Relaxed structures from a DFT study of the aqueous cleavage of the Si-O bond of Si(OSi(OH)3)F2-OSi(OH)3 (a cluster model of SiO2) by HF; 3 further explicit waters

They can include metastable forms and fragments. Learned potentials proposed many of the starting structures.

The reactants' complex (3 F, 13 H, 11 O and 3 Si atoms, singlet), relaxed in B3LYP-D4 in a continuum of water:
30
pbc="F F F"
O -2.214 -1.344 -0.443
Si -0.805 -1.836 -1.063
O -0.047 -0.714 -1.97
O -1.057 -3.134 -2.017
O 0.241 -2.249 0.128
Si 1.354 -2.254 1.26
F 1.014 -3.394 2.32
F 2.76 -2.684 0.644
O 1.524 -0.867 2.029
Si 1.041 0.676 2.309
O 1.079 1.49 0.888
O 2.119 1.213 3.405
O -0.454 0.749 2.925
F -2.381 0.662 1.168
O -1.2 2.288 -0.15
O -1.34 1.548 -2.685
O 2.335 0.305 -1.062
H -2.27 -0.588 0.208
H -0.55 0.069 -2.308
H -1.47 -3.926 -1.641
H 1.633 1.109 0.135
H 2.037 2.113 3.753
H -1.235 0.676 2.31
H 2.793 0.857 -1.714
H 1.551 -0.071 -1.527
H -0.267 2.077 0.169
H -0.881 2.12 -3.323
H -1.253 2.049 -1.126
H -2.249 1.465 -3.017
H -1.807 1.596 0.396

The products' complex (3 F, 13 H, 11 O and 3 Si atoms, singlet), relaxed in B3LYP-D4 in a continuum of water:
30
pbc="F F F"
O -1.119 2.058 2.242
Si 0.082 1.949 1.141
O -0.583 2.067 -0.357
O 1.091 3.222 1.286
O 0.887 0.549 1.279
Si 0.837 -1.02 1.782
F -0.719 -0.803 2.524
F 1.443 -1.38 3.25
O 0.027 -1.198 -1.701
Si 1.356 -0.486 -2.351
O 1.026 1.125 -2.296
O 1.544 -0.842 -3.929
O 2.699 -0.92 -1.548
F 2.375 -1.309 1.092
O 0.216 -2.208 0.78
O -3.028 -0.953 1.036
O -2.173 0.103 -1.093
H -1.42 1.219 2.628
H 0.026 1.864 -1.114
H 1.619 3.315 2.094
H 1.608 1.751 -2.754
H 1.855 -1.724 -4.184
H 2.669 -1.032 -0.572
H -2.295 -0.88 1.684
H -0.706 -2.457 0.95
H 0.131 -1.702 -0.85
H -3.769 -0.455 1.417
H -2.553 -0.342 -0.226
H -1.398 -0.463 -1.412
H -1.727 0.956 -0.797

An intermediate (3 F, 13 H, 11 O and 3 Si atoms, singlet), relaxed in B3LYP-D4 in a continuum of water:
30
pbc="F F F"
O -2.567 1.358 1.225
Si -1.311 2.354 0.831
O -1.89 3.878 0.845
O -0.1 2.255 1.922
O -0.87 1.845 -0.637
Si 0.393 1.343 -1.576
F 1.487 2.407 -0.828
F 0.703 2.07 -3.004
O 1.257 0.011 -1.088
Si 2.005 -0.482 0.259
O 3.398 0.3 0.587
O 2.381 -2.054 -0.026
O 1.016 -0.304 1.556
F -0.683 0.292 -2.456
O -1.546 -1.216 1.199
O -1.414 -1.89 -1.292
O 0.525 -3.508 -1.444
H -3.061 1.542 2.039
H -1.272 4.622 0.793
H 0.402 1.41 1.942
H 3.372 1.264 0.688
H 2.845 -2.564 0.655
H 0.132 -0.748 1.517
H -1.151 -1.047 -1.766
H -2.058 -0.376 1.277
H -1.965 -1.853 1.8
H -0.622 -2.562 -1.386
H -1.503 -1.656 -0.302
H 1.266 -3.057 -0.974
H 0.831 -3.636 -2.356

An intermediate (3 F, 13 H, 11 O and 3 Si atoms, singlet), relaxed in B3LYP-D4 in a continuum of water:
30
pbc="F F F"
O -1.004 0.459 1.815
Si -2.097 0.206 0.64
O -2.057 1.52 -0.349
O -3.538 0.027 1.382
O -1.798 -1.144 -0.208
Si -0.843 -2.124 -1.087
F -2.086 -3.062 -1.662
F -0.425 -1.668 -2.585
O 0.716 -1.191 -0.541
Si 1.69 -1.454 0.806
O 0.701 -1.719 2.07
O 2.659 -0.165 0.951
O 2.685 -2.72 0.596
F -0.155 -3.411 -0.368
O 0.311 2.775 -0.963
O 1.495 0.622 -2.054
O 1.139 2.005 1.48
H -0.265 1.123 1.725
H -2.682 1.574 -1.088
H -4.218 -0.528 0.974
H 0.01 -1.034 2.208
H 2.223 0.699 1.171
H 2.304 -3.592 0.416
H 1.034 -0.419 -1.206
H -0.609 2.456 -0.815
H 0.243 3.653 -1.368
H 1.082 1.473 -1.748
H 1.176 0.481 -2.959
H 1.362 2.682 2.136
H 0.948 2.477 0.63
